Relaxed point defects in HfSb2O7 (C2/c)

Each is one defect in a periodic cell, named by the atoms that it adds and removes. Nearby atoms may have rearranged, and its site needn't be the most stable one. Unless it was free, the lattice is the bulk crystal's, which may come from another functional.

Hf in place of one O atom (Hf9O55Sb16, charge +2), loosely relaxed in r2SCAN:
80
Lattice="-8.7855 -2.4098 5.339 -8.9395 -2.4098 -5.7365 0.077 -9.6392 5.5378" pbc="T T T"
O -8.928 -2.823 -4.342
Sb -10.625 -3.691 -4.124
O -6.436 -2.733 -2.923
O -10.119 -4.539 -2.464
Sb -7.13 -6.054 -1.824
Sb -10.71 -6.05 -1.465
O -12.558 -5.192 -1.425
O -3.573 -2.714 -1.169
O -8.89 -6.803 -1.098
O -11.532 -7.496 -0.435
O -15.245 -4.568 -0.388
O -6.168 -6.966 -0.325
O -7.743 -4.813 -0.328
Hf -13.393 -3.653 -0.313
Hf -13.237 -8.465 -0.231
O -6.297 -2.12 -0.245
O -10.335 -5.166 0.269
O -10.101 -10.076 0.387
O -14.081 -6.799 0.785
Sb -16.017 -6.103 0.776
Sb -7.192 -8.547 0.872
O -5.168 -4.351 0.875
Sb -7.037 -3.503 0.919
Hf -8.834 -6.111 1.186
O -8.841 -2.872 1.182
O -12.527 -4.327 1.431
Sb -10.653 -3.5 1.404
O -12.429 -9.23 1.479
Sb -10.487 -8.543 1.521
O -3.634 -6.778 1.599
O -3.61 -1.997 1.582
O -16.495 -7.622 1.92
O -7.592 -10.095 1.975
O -7.345 -5.15 2.097
O -15.171 -9.984 2.402
Hf -13.235 -10.894 2.503
Hf -13.295 -5.953 2.498
O -11.336 -11.807 2.557
O -2.471 -4.517 2.61
Hf -4.378 -3.66 2.621
O -6.28 -2.724 2.596
Hf -4.434 -8.405 2.655
O -11.544 -6.995 2.737
O -9.967 -4.814 2.672
O -6.164 -7.496 2.821
O -10.007 -9.335 3.204
O -1.229 -6.836 3.338
O -14.054 -12.499 3.497
O -14.127 -7.534 3.543
O -8.787 -6.778 3.462
Sb -7.129 -10.788 3.671
O -5.181 -10.098 3.67
Sb -6.963 -6.031 3.846
O -5.118 -5.21 3.78
O -8.765 -11.758 4.025
Sb -10.473 -10.87 4.217
O -12.4 -10.085 4.185
Sb -10.546 -6.035 4.187
Sb -1.63 -8.375 4.435
O -3.585 -7.718 4.428
O -16.431 -11.732 4.508
O -7.524 -9.254 4.778
O -7.562 -4.517 4.835
Hf -13.154 -8.428 5.157
O -11.355 -12.363 5.285
O -11.22 -7.571 5.304
Hf -4.296 -10.746 5.391
O -2.403 -9.957 5.504
O -6.269 -6.917 5.492
O -9.975 -5.183 5.779
O -10.063 -10.134 5.949
O -14.035 -11.623 6.27
O -5.105 -9.192 6.478
Sb -7.056 -8.521 6.487
O -8.758 -7.634 6.738
Sb -10.452 -8.546 6.95
O -7.467 -10.109 7.489
O -11.28 -11.772 8.147
Sb -7.071 -10.856 9.212
O -8.772 -11.744 9.424

Hf in place of one O atom (Hf9O55Sb16, charge +4), loosely relaxed in r2SCAN:
80
Lattice="-8.7855 -2.4098 5.339 -8.9395 -2.4098 -5.7365 0.077 -9.6392 5.5378" pbc="T T T"
O -8.96 -3.009 -3.966
O -7.69 -5.003 -3.194
O -6.405 -2.688 -2.942
O -10.522 -4.571 -2.571
Hf -8.846 -3.818 -1.882
Sb -7.057 -6.215 -1.776
O -8.947 -6.541 -1.524
Sb -10.799 -6.111 -1.252
O -12.649 -5.282 -1.263
O -3.675 -2.851 -1.165
O -7.601 -9.145 -0.802
O -7.447 -4.517 -0.663
O -15.36 -4.489 -0.331
Hf -13.545 -3.715 -0.22
O -6.371 -2.088 -0.177
O -11.459 -7.498 -0.075
O -6.353 -6.911 -0.077
Hf -4.392 -5.97 -0.068
O -10.148 -4.597 -0.132
O -10.147 -10.062 0.409
Sb -16.005 -6.088 0.701
O -14.132 -6.785 0.75
Sb -7.209 -8.441 0.947
O -5.238 -4.364 0.972
Sb -7.104 -3.589 1.042
O -8.86 -2.764 1.133
O -8.936 -7.605 1.198
O -12.372 -4.379 1.36
Sb -1.889 -1.222 1.433
O -12.522 -9.203 1.459
O -3.743 -2.032 1.543
Sb -10.569 -8.58 1.564
O -3.592 -6.778 1.63
Sb -10.503 -3.659 1.61
O -7.623 -10.019 1.95
O -7.62 -5.156 2.029
O -11.462 -11.817 2.318
O -15.166 -9.981 2.367
Hf -13.218 -10.918 2.467
Hf -13.251 -6.078 2.503
Hf -4.401 -8.358 2.626
O -6.329 -7.53 2.585
O -11.352 -6.959 2.588
Hf -4.462 -3.607 2.698
O -6.348 -2.681 2.675
O -2.576 -4.545 2.812
O -10.158 -9.371 3.247
O -10.01 -4.518 3.177
O -1.218 -6.741 3.438
O -14.049 -12.541 3.547
O -14.034 -7.673 3.511
Sb -7.018 -10.66 3.635
O -5.12 -10.059 3.628
Sb -7.145 -5.988 3.697
O -5.219 -5.259 3.728
O -8.699 -11.55 4.022
O -8.813 -6.904 3.973
O -12.645 -10.003 4.187
Sb -10.515 -6.054 4.238
Sb -1.668 -8.327 4.417
O -3.605 -7.64 4.386
Sb -10.656 -10.79 4.477
O -7.505 -9.176 4.712
O -7.623 -4.467 4.825
O -2.504 -9.954 5.335
Hf -4.448 -10.838 5.402
O -11.307 -7.507 5.385
O -6.322 -6.88 5.4
Hf -4.424 -6.093 5.475
O -10.055 -5.183 5.879
O -9.909 -9.875 5.993
O -13.983 -11.639 6.281
O -5.17 -9.18 6.437
Sb -7.105 -8.466 6.433
O -8.729 -7.495 6.836
Sb -10.423 -8.402 7.06
O -7.53 -10.016 7.495
O -11.252 -11.695 7.998
Sb -7.106 -10.716 9.204
O -8.764 -11.65 9.53

Hf in place of one O atom (Hf9O55Sb16, charge +6), loosely relaxed in r2SCAN:
80
Lattice="-8.7855 -2.4098 5.339 -8.9395 -2.4098 -5.7365 0.077 -9.6392 5.5378" pbc="T T T"
O -8.954 -2.993 -3.963
O -7.699 -5.033 -3.2
O -6.522 -2.737 -2.843
O -10.444 -4.571 -2.575
Hf -8.788 -3.794 -1.862
Sb -7.057 -6.232 -1.777
O -8.944 -6.562 -1.535
Sb -10.785 -6.082 -1.311
O -12.627 -5.25 -1.284
O -3.682 -2.876 -1.115
O -7.609 -9.155 -0.8
O -7.433 -4.548 -0.639
O -15.374 -4.511 -0.314
O -10.193 -4.526 -0.159
Hf -13.572 -3.748 -0.207
O -6.417 -2.087 -0.178
O -11.49 -7.466 -0.149
O -6.291 -6.959 -0.112
Hf -4.534 -1.265 -0.103
Hf -4.424 -5.959 -0.046
O -10.13 -10.011 0.395
O -1.347 -2.824 0.581
Sb -16.017 -6.118 0.696
O -14.132 -6.771 0.773
Sb -7.196 -8.45 0.946
O -5.199 -4.317 0.953
O -8.882 -7.509 1.083
Sb -7.108 -3.588 1.065
O -8.87 -2.778 1.132
Sb -10.56 -8.416 1.38
O -12.385 -4.364 1.384
O -12.475 -9.226 1.462
Sb -1.85 -1.23 1.471
O -3.638 -6.761 1.656
Sb -10.489 -3.693 1.659
O -3.735 -1.875 1.676
O -7.605 -10.038 1.947
O -7.602 -5.165 2.025
Hf -13.236 -10.977 2.441
O -15.147 -10.003 2.372
O -11.356 -6.876 2.52
Hf -13.263 -6.071 2.524
Hf -4.399 -8.392 2.641
O -6.329 -7.549 2.595
O -11.288 -11.739 2.668
Hf -4.459 -3.63 2.729
O -6.337 -2.678 2.682
O -2.568 -4.553 2.772
O -9.919 -9.033 3.072
O -10.007 -4.493 3.257
O -1.199 -6.814 3.37
O -14.01 -7.715 3.503
O -14.054 -12.514 3.568
Sb -7.023 -10.65 3.648
O -5.131 -10.062 3.683
Sb -7.144 -5.996 3.694
O -5.226 -5.25 3.76
O -8.843 -11.491 4.003
O -8.804 -6.903 3.961
Sb -10.529 -10.435 4.094
O -12.468 -10.051 4.192
Sb -10.504 -6.076 4.246
Sb -1.672 -8.342 4.432
O -3.599 -7.635 4.394
O -7.619 -9.229 4.747
O -7.66 -4.502 4.839
O -11.276 -7.615 5.308
O -6.342 -6.914 5.405
O -2.531 -9.889 5.482
Hf -4.458 -6.135 5.501
O -10.178 -10.155 5.933
O -13.97 -11.652 6.287
O -5.172 -9.188 6.442
Sb -7.113 -8.492 6.439
O -8.799 -7.605 6.753
Sb -10.478 -8.501 7.019
O -7.539 -10.043 7.49
O -11.262 -11.738 8.055
Sb -7.129 -10.728 9.213
O -8.774 -11.678 9.558

Hf in place of one O atom (Hf9O55Sb16, charge -2), loosely relaxed in r2SCAN:
80
Lattice="-8.7855 -2.4098 5.339 -8.9395 -2.4098 -5.7365 0.077 -9.6392 5.5378" pbc="T T T"
O -8.885 -2.761 -4.332
Sb -10.606 -3.554 -3.984
O -6.443 -2.747 -2.915
O -10.206 -4.349 -2.278
Sb -7.1 -5.967 -1.87
O -8.826 -6.834 -1.48
Sb -10.603 -6.035 -1.455
O -12.537 -5.244 -1.348
O -3.746 -2.759 -1.105
O -7.677 -9.367 -0.77
O -7.595 -4.519 -0.685
O -11.464 -7.534 -0.463
O -15.269 -4.578 -0.429
O -6.243 -6.93 -0.346
Hf -13.368 -3.635 -0.279
Hf -13.223 -8.406 -0.247
O -6.263 -2.08 -0.208
O -10.171 -5.231 0.244
O -10.112 -10.187 0.419
Sb -15.996 -6.077 0.748
O -14.1 -6.797 0.762
Sb -7.257 -8.476 0.894
O -5.106 -4.371 0.934
Sb -6.94 -3.606 0.86
O -1.197 -2.79 0.964
O -8.51 -2.705 1.238
Sb -10.406 -3.252 1.336
O -12.682 -4.304 1.42
O -12.453 -9.223 1.458
Sb -10.513 -8.631 1.488
O -3.657 -6.856 1.668
Hf -9.277 -6.148 1.733
O -3.658 -1.896 1.651
O -16.474 -7.608 1.837
O -7.401 -5.247 1.954
O -7.614 -10.027 2.058
O -11.373 -6.769 2.34
O -11.344 -11.619 2.433
O -15.17 -9.933 2.357
Hf -13.317 -10.89 2.517
Hf -13.159 -5.934 2.465
O -6.24 -2.74 2.621
Hf -4.436 -8.5 2.653
O -9.907 -4.587 2.737
O -2.474 -4.515 2.663
Hf -4.343 -3.532 2.677
O -6.081 -7.467 2.799
O -10.104 -9.251 3.275
O -1.241 -6.864 3.375
O -14.123 -12.488 3.463
O -13.983 -7.588 3.5
O -8.592 -6.905 3.534
Sb -7.141 -10.847 3.695
O -5.24 -10.078 3.702
Sb -6.908 -6.009 3.772
O -5.115 -5.152 3.768
O -8.859 -11.706 4.007
O -12.474 -9.983 4.125
Sb -10.568 -10.824 4.217
Sb -1.69 -8.405 4.462
O -3.635 -7.673 4.494
Sb -10.468 -5.941 4.581
O -7.566 -9.316 4.81
O -7.608 -4.552 4.823
O -11.661 -12.272 4.892
Hf -13.22 -8.466 5.226
Hf -4.291 -10.747 5.373
O -11.331 -7.68 5.438
O -2.363 -10.028 5.549
O -6.256 -6.904 5.458
O -10.161 -10.213 6.01
O -14.091 -11.584 6.26
O -5.132 -9.181 6.469
Sb -7.066 -8.483 6.451
O -8.822 -7.677 6.644
Sb -10.509 -8.58 7.009
O -7.506 -9.989 7.549
O -11.389 -11.778 8.38
Sb -7.085 -10.859 9.2
O -8.798 -11.718 9.413

Hf in place of one O atom (Hf9O55Sb16, charge +3, atomic moments summing to 0.8 μB), loosely relaxed in r2SCAN:
80
Lattice="-8.7855 -2.4098 5.339 -8.9395 -2.4098 -5.7365 0.077 -9.6392 5.5378" pbc="T T T"
O -8.928 -2.821 -4.343
Sb -10.619 -3.697 -4.122
O -6.427 -2.733 -2.926
O -10.124 -4.546 -2.462
Sb -7.138 -6.053 -1.82
Sb -10.705 -6.056 -1.456
O -12.561 -5.232 -1.404
O -3.569 -2.747 -1.185
O -8.887 -6.794 -1.079
O -15.253 -4.563 -0.381
O -11.471 -7.511 -0.345
O -7.741 -4.789 -0.331
Hf -13.384 -3.676 -0.311
Hf -13.244 -8.459 -0.232
O -6.249 -6.961 -0.234
O -6.289 -2.113 -0.25
O -10.331 -5.137 0.263
O -10.074 -10.068 0.384
O -14.08 -6.805 0.777
Sb -16.022 -6.105 0.773
Sb -7.163 -8.579 0.878
O -5.171 -4.347 0.875
Sb -7.037 -3.479 0.922
Hf -8.829 -6.054 1.181
O -8.843 -2.854 1.181
O -12.524 -4.337 1.438
Sb -10.655 -3.481 1.404
O -12.433 -9.248 1.468
Sb -10.518 -8.569 1.514
O -3.632 -6.786 1.612
O -3.604 -1.999 1.579
O -16.489 -7.624 1.919
O -7.62 -10.089 1.981
O -7.344 -5.121 2.1
O -15.169 -9.985 2.417
Hf -13.24 -10.914 2.502
Hf -13.298 -5.961 2.489
O -11.332 -11.802 2.556
O -11.468 -6.988 2.643
O -2.474 -4.535 2.632
Hf -4.377 -3.657 2.612
O -6.272 -2.715 2.601
Hf -4.434 -8.398 2.668
O -6.23 -7.507 2.727
O -9.96 -4.795 2.67
O -10.019 -9.308 3.207
O -1.227 -6.832 3.341
O -8.786 -6.772 3.443
O -14.054 -12.506 3.509
O -14.109 -7.572 3.551
Sb -7.128 -10.789 3.68
O -5.184 -10.089 3.672
Sb -6.964 -6.034 3.833
O -5.104 -5.246 3.759
O -8.772 -11.748 4.012
Sb -10.483 -10.865 4.211
O -12.423 -10.078 4.183
Sb -10.533 -6.036 4.179
Sb -1.629 -8.374 4.429
O -3.585 -7.71 4.428
O -16.431 -11.708 4.508
O -7.529 -9.25 4.775
O -7.55 -4.523 4.83
Hf -13.165 -8.439 5.187
O -11.365 -12.356 5.284
O -11.242 -7.571 5.291
Hf -4.287 -10.751 5.385
O -2.4 -9.95 5.504
O -6.254 -6.938 5.465
O -9.971 -5.187 5.774
O -10.064 -10.127 5.939
O -14.029 -11.639 6.28
O -5.11 -9.207 6.477
Sb -7.058 -8.526 6.488
O -8.757 -7.627 6.733
Sb -10.448 -8.544 6.95
O -7.475 -10.104 7.501
O -11.292 -11.763 8.147
Sb -7.069 -10.854 9.219
O -8.769 -11.74 9.435

Hf in place of one O atom (Hf9O55Sb16, charge +5, atomic moments summing to 0.7 μB), loosely relaxed in r2SCAN:
80
Lattice="-8.7855 -2.4098 5.339 -8.9395 -2.4098 -5.7365 0.077 -9.6392 5.5378" pbc="T T T"
O -8.955 -3.018 -3.96
O -7.673 -5.028 -3.209
O -6.441 -2.71 -2.91
O -10.517 -4.567 -2.569
Hf -8.822 -3.855 -1.887
Sb -7.038 -6.222 -1.776
O -8.947 -6.446 -1.533
Sb -10.814 -6.092 -1.27
O -12.656 -5.274 -1.264
O -3.678 -2.864 -1.141
O -7.608 -9.145 -0.804
O -7.418 -4.522 -0.659
O -15.375 -4.497 -0.325
Hf -13.567 -3.733 -0.207
O -6.391 -2.087 -0.177
O -11.47 -7.487 -0.102
O -6.319 -6.937 -0.092
O -10.189 -4.545 -0.144
Hf -4.528 -1.232 -0.13
Hf -4.403 -5.971 -0.049
O -10.142 -10.043 0.409
O -1.31 -2.791 0.566
Sb -16.008 -6.104 0.694
O -14.127 -6.779 0.756
Sb -7.205 -8.449 0.949
O -5.219 -4.349 0.964
Sb -7.108 -3.587 1.048
O -8.913 -7.562 1.137
O -8.866 -2.769 1.141
O -12.379 -4.369 1.377
O -12.505 -9.215 1.459
Sb -10.568 -8.502 1.481
Sb -1.881 -1.215 1.455
O -3.606 -6.778 1.643
Sb -10.494 -3.676 1.646
O -3.751 -1.96 1.602
O -7.619 -10.032 1.948
O -7.616 -5.161 2.02
O -15.16 -9.998 2.369
O -11.369 -11.774 2.462
Hf -13.231 -10.946 2.45
Hf -13.253 -6.075 2.51
Hf -4.403 -8.377 2.637
O -6.33 -7.539 2.587
O -11.348 -6.919 2.558
Hf -4.467 -3.613 2.708
O -6.348 -2.68 2.677
O -2.578 -4.548 2.8
O -10.044 -9.211 3.175
O -10.004 -4.507 3.225
O -1.206 -6.758 3.424
O -14.007 -7.703 3.507
O -14.051 -12.529 3.559
Sb -7.024 -10.67 3.638
O -5.131 -10.062 3.648
Sb -7.148 -5.992 3.689
O -5.226 -5.257 3.739
O -8.755 -11.557 4.013
O -8.811 -6.909 3.966
O -12.554 -10.029 4.183
Sb -10.586 -10.637 4.278
Sb -10.51 -6.066 4.251
Sb -1.67 -8.328 4.426
O -3.602 -7.636 4.388
O -7.556 -9.207 4.722
O -7.64 -4.483 4.826
O -2.52 -9.923 5.4
O -11.294 -7.555 5.359
O -6.334 -6.898 5.4
Hf -4.446 -6.113 5.485
O -9.997 -9.991 5.988
O -13.979 -11.644 6.283
O -5.168 -9.184 6.437
Sb -7.109 -8.482 6.428
O -8.759 -7.545 6.803
Sb -10.448 -8.443 7.052
O -7.536 -10.029 7.49
O -11.256 -11.712 8.024
Sb -7.119 -10.719 9.206
O -8.771 -11.66 9.542

Hf in place of one O atom (Hf9O55Sb16, charge -1, atomic moments summing to 0.9 μB), loosely relaxed in r2SCAN:
80
Lattice="-8.7855 -2.4098 5.339 -8.9395 -2.4098 -5.7365 0.077 -9.6392 5.5378" pbc="T T T"
O -8.887 -2.762 -4.331
Sb -10.611 -3.563 -4.023
O -6.419 -2.737 -2.924
O -10.178 -4.392 -2.341
Sb -7.107 -5.973 -1.867
O -8.83 -6.816 -1.381
Sb -10.618 -6.027 -1.45
O -12.537 -5.221 -1.36
O -3.707 -2.773 -1.102
O -7.674 -9.36 -0.777
O -7.588 -4.514 -0.698
O -11.476 -7.509 -0.435
O -15.256 -4.568 -0.418
O -6.23 -6.935 -0.343
Hf -13.365 -3.637 -0.266
Hf -13.23 -8.406 -0.249
O -6.264 -2.084 -0.217
O -10.205 -5.187 0.269
O -10.109 -10.219 0.422
O -14.09 -6.79 0.765
Sb -15.998 -6.074 0.753
O -1.202 -2.76 0.81
Sb -7.246 -8.472 0.883
O -5.131 -4.384 0.937
Sb -6.97 -3.601 0.858
O -8.587 -2.745 1.196
O -12.625 -4.315 1.425
Sb -10.472 -3.304 1.38
O -12.45 -9.224 1.466
Sb -10.507 -8.677 1.489
O -3.651 -1.914 1.638
O -3.65 -6.826 1.661
Hf -9.279 -6.2 1.672
O -16.47 -7.616 1.833
O -7.602 -10.021 2.046
O -7.451 -5.248 1.96
O -15.175 -9.939 2.366
O -11.339 -6.78 2.415
O -11.355 -11.664 2.481
Hf -13.316 -10.879 2.527
Hf -13.175 -5.95 2.461
O -6.26 -2.742 2.614
Hf -4.454 -8.458 2.666
O -2.471 -4.5 2.651
Hf -4.355 -3.544 2.669
O -6.123 -7.455 2.802
O -9.978 -4.649 2.82
O -10.094 -9.272 3.272
O -1.237 -6.832 3.381
O -14.094 -12.489 3.483
O -13.972 -7.6 3.492
O -8.672 -6.848 3.569
Sb -7.129 -10.834 3.688
O -5.215 -10.075 3.696
Sb -6.934 -5.991 3.782
O -5.123 -5.154 3.769
O -8.834 -11.71 3.997
Sb -10.543 -10.841 4.234
O -12.457 -10.033 4.165
Sb -1.682 -8.392 4.44
O -3.625 -7.661 4.486
Sb -10.517 -5.943 4.468
O -7.552 -9.298 4.799
O -7.598 -4.517 4.814
O -11.533 -12.319 5.042
Hf -13.212 -8.466 5.224
Hf -4.309 -10.748 5.395
O -11.311 -7.65 5.394
O -2.387 -10.008 5.517
O -6.265 -6.895 5.458
O -10.136 -10.195 6.013
O -14.074 -11.58 6.267
O -5.121 -9.175 6.474
Sb -7.066 -8.484 6.456
O -8.808 -7.658 6.67
Sb -10.497 -8.561 7
O -7.486 -10.011 7.536
O -11.381 -11.724 8.314
Sb -7.078 -10.859 9.203
O -8.797 -11.716 9.4

Hf in place of one Sb atom (Hf9O56Sb15, charge -1), loosely relaxed in r2SCAN:
80
Lattice="-8.7855 -2.4098 5.339 -8.9395 -2.4098 -5.7365 0.077 -9.6392 5.5378" pbc="T T T"
O -8.922 -2.789 -4.368
Sb -10.621 -3.655 -4.092
O -6.401 -2.729 -2.929
O -10.185 -4.46 -2.42
Sb -7.168 -5.984 -1.862
O -8.863 -6.866 -1.615
Sb -10.573 -6.012 -1.338
O -12.538 -5.273 -1.338
O -3.678 -2.878 -1.107
O -7.578 -4.47 -0.754
O -7.595 -9.276 -0.745
O -15.201 -4.52 -0.377
Hf -13.307 -8.431 -0.287
Hf -13.236 -3.611 -0.28
O -11.394 -7.548 -0.229
O -6.336 -6.929 -0.179
O -6.293 -2.116 -0.203
Hf -4.409 -1.204 -0.121
O -10.215 -5.163 0.294
O -10.14 -10.004 0.361
O -1.287 -2.809 0.596
O -14.066 -6.797 0.746
Sb -15.997 -6.055 0.719
Sb -7.136 -8.469 0.927
O -5.166 -4.384 0.931
Sb -7.079 -3.651 0.907
O -8.849 -7.607 1.181
O -8.72 -2.777 1.152
O -12.5 -9.207 1.437
Sb -10.557 -8.469 1.45
O -12.596 -4.377 1.441
Hf -10.45 -3.62 1.468
O -3.638 -6.786 1.63
O -3.639 -1.961 1.634
O -16.421 -7.596 1.801
O -7.547 -10.006 2.016
O -7.534 -5.176 2.011
O -15.153 -9.937 2.382
O -11.348 -11.737 2.507
Hf -13.258 -10.867 2.464
Hf -13.238 -5.986 2.457
O -6.306 -7.527 2.598
O -11.361 -6.952 2.557
O -6.267 -2.706 2.603
Hf -4.376 -8.442 2.67
O -2.486 -4.526 2.737
Hf -4.388 -3.604 2.684
O -10.091 -9.279 3.122
O -10.143 -4.521 3.153
O -1.241 -6.838 3.339
O -14.025 -12.481 3.506
O -14.021 -7.665 3.499
Sb -7.102 -10.819 3.69
O -5.161 -10.078 3.697
Sb -7.102 -5.991 3.685
O -5.157 -5.253 3.706
O -8.812 -11.673 3.937
O -8.792 -6.876 3.962
Sb -10.521 -10.816 4.203
O -12.461 -10.047 4.17
Sb -10.498 -6.015 4.245
Sb -1.664 -8.382 4.416
O -3.622 -7.644 4.431
O -7.516 -9.294 4.791
O -7.52 -4.461 4.783
O -11.367 -12.304 5.231
Hf -13.22 -8.441 5.219
O -11.304 -7.552 5.316
O -6.27 -6.932 5.364
O -2.437 -9.944 5.515
O -10.073 -10.023 5.896
O -13.982 -11.59 6.272
O -5.117 -9.207 6.459
Sb -7.062 -8.476 6.459
O -8.772 -7.621 6.71
Sb -10.473 -8.486 6.985
O -7.466 -9.994 7.568
O -11.309 -11.684 8.155
Sb -7.015 -10.812 9.243
O -8.738 -11.655 9.475

Sb in place of one O atom (Hf8O55Sb17, charge +1), loosely relaxed in r2SCAN:
80
Lattice="-8.7855 -2.4098 5.339 -8.9395 -2.4098 -5.7365 0.077 -9.6392 5.5378" pbc="T T T"
O -8.923 -2.802 -4.338
Sb -10.63 -3.651 -4.133
O -6.401 -2.755 -2.889
O -10.135 -4.48 -2.475
Sb -7.136 -6.037 -1.844
Sb -10.671 -6.015 -1.488
O -8.892 -6.824 -1.365
O -12.55 -5.179 -1.432
O -3.612 -2.742 -1.14
O -11.499 -7.458 -0.449
O -6.186 -6.974 -0.351
O -7.711 -4.741 -0.428
O -15.242 -4.551 -0.384
Hf -13.387 -3.662 -0.309
Hf -13.196 -8.43 -0.248
O -6.307 -2.113 -0.22
O -10.301 -5.078 0.223
O -10.133 -10.207 0.378
O -14.059 -6.781 0.767
Sb -16.002 -6.067 0.797
Sb -7.207 -8.614 0.857
O -5.184 -4.364 0.884
Sb -7.058 -3.522 0.911
O -8.848 -2.855 1.184
Sb -8.882 -6.169 1.283
O -12.517 -4.343 1.431
Sb -10.652 -3.501 1.411
O -12.443 -9.232 1.474
Sb -10.458 -8.661 1.518
O -3.643 -6.779 1.618
O -3.618 -1.982 1.591
O -16.464 -7.608 1.884
O -7.574 -10.172 1.985
O -7.381 -5.068 2.162
O -15.177 -9.983 2.391
O -11.348 -11.783 2.547
Hf -13.259 -10.876 2.515
Hf -13.245 -6.004 2.484
O -2.473 -4.504 2.603
Hf -4.37 -3.647 2.613
O -6.265 -2.705 2.574
Hf -4.477 -8.383 2.676
O -11.484 -6.969 2.737
O -6.189 -7.451 2.836
O -10 -4.746 2.764
O -9.993 -9.363 3.247
O -1.236 -6.845 3.335
O -14.056 -12.49 3.506
O -14.084 -7.575 3.514
Sb -7.126 -10.817 3.695
O -5.184 -10.085 3.684
O -8.783 -6.771 3.694
O -5.115 -5.186 3.785
Sb -6.971 -5.993 3.887
O -8.771 -11.773 4.05
Sb -10.48 -10.889 4.246
O -12.403 -10.087 4.194
Sb -10.56 -6.026 4.235
Sb -1.637 -8.408 4.391
O -3.583 -7.705 4.422
O -16.462 -11.769 4.481
O -7.514 -9.261 4.776
O -7.545 -4.465 4.858
Hf -13.19 -8.456 5.181
O -11.374 -12.353 5.296
O -11.253 -7.572 5.321
Hf -4.315 -10.759 5.4
O -2.414 -9.999 5.458
O -6.239 -6.903 5.502
O -9.993 -5.174 5.825
O -10.073 -10.134 5.97
O -14.022 -11.631 6.279
O -5.102 -9.197 6.484
Sb -7.053 -8.505 6.476
O -8.764 -7.634 6.711
Sb -10.459 -8.535 6.955
O -7.47 -10.095 7.473
O -11.304 -11.762 8.125
Sb -7.07 -10.871 9.18
O -8.77 -11.765 9.386

Sb in place of one O atom (Hf8O55Sb17, charge +3), loosely relaxed in r2SCAN:
80
Lattice="-8.7855 -2.4098 5.339 -8.9395 -2.4098 -5.7365 0.077 -9.6392 5.5378" pbc="T T T"
O -8.934 -2.794 -4.342
Sb -10.622 -3.675 -4.086
O -6.441 -2.673 -2.971
O -10.118 -4.522 -2.414
Sb -7.117 -6.02 -1.878
Sb -10.671 -6.059 -1.431
O -12.528 -5.258 -1.391
O -8.858 -6.843 -1.192
O -3.644 -2.77 -1.113
O -7.68 -4.651 -0.602
O -15.236 -4.56 -0.4
Hf -13.299 -8.403 -0.266
O -11.498 -7.494 -0.316
O -6.155 -6.983 -0.33
Hf -13.321 -3.721 -0.304
O -6.308 -2.097 -0.249
O -10.077 -9.936 0.399
O -10.144 -5.252 0.389
Sb -16.037 -6.088 0.73
Sb -6.965 -8.557 0.803
O -14.086 -6.757 0.762
Sb -7.089 -3.551 0.841
O -5.215 -4.401 0.891
Sb -8.84 -6.557 1.18
O -8.835 -2.83 1.18
O -12.456 -4.389 1.434
O -12.555 -9.24 1.473
Sb -10.59 -3.54 1.485
Sb -10.708 -8.552 1.594
O -3.627 -6.767 1.606
O -3.623 -1.98 1.607
O -16.47 -7.632 1.835
O -7.609 -9.941 1.983
O -7.54 -5.242 1.963
O -15.183 -9.987 2.396
Hf -13.28 -10.936 2.532
Hf -13.336 -5.927 2.523
O -11.34 -11.79 2.572
Hf -4.389 -3.639 2.589
O -6.326 -2.784 2.566
Hf -4.376 -8.37 2.7
O -6.196 -7.492 2.696
O -11.541 -6.976 2.716
O -2.48 -4.53 2.665
O -10.026 -4.629 2.95
O -10.055 -9.304 3.216
O -1.226 -6.821 3.362
O -14.035 -12.557 3.51
O -14.072 -7.592 3.498
O -8.83 -6.812 3.55
Sb -7.123 -10.749 3.657
O -5.167 -10.071 3.667
O -5.161 -5.223 3.724
Sb -7.014 -6.034 3.789
O -8.764 -11.712 3.976
Sb -10.481 -10.881 4.243
O -12.406 -10.109 4.196
Sb -10.566 -5.986 4.237
O -16.382 -11.714 4.504
Sb -1.625 -8.348 4.47
O -3.582 -7.67 4.45
O -7.53 -9.225 4.764
O -7.577 -4.503 4.776
Hf -13.129 -8.417 5.154
O -11.288 -12.435 5.309
O -11.232 -7.548 5.322
Hf -4.316 -10.741 5.406
O -6.277 -6.921 5.429
O -2.415 -9.915 5.541
O -10.059 -10.111 5.95
O -9.999 -5.193 5.864
O -13.903 -11.655 6.273
O -5.125 -9.198 6.486
Sb -7.069 -8.512 6.48
O -8.761 -7.616 6.743
Sb -10.446 -8.533 6.971
O -7.474 -10.092 7.503
O -11.267 -11.737 8.152
Sb -7.06 -10.879 9.197
O -8.769 -11.715 9.482
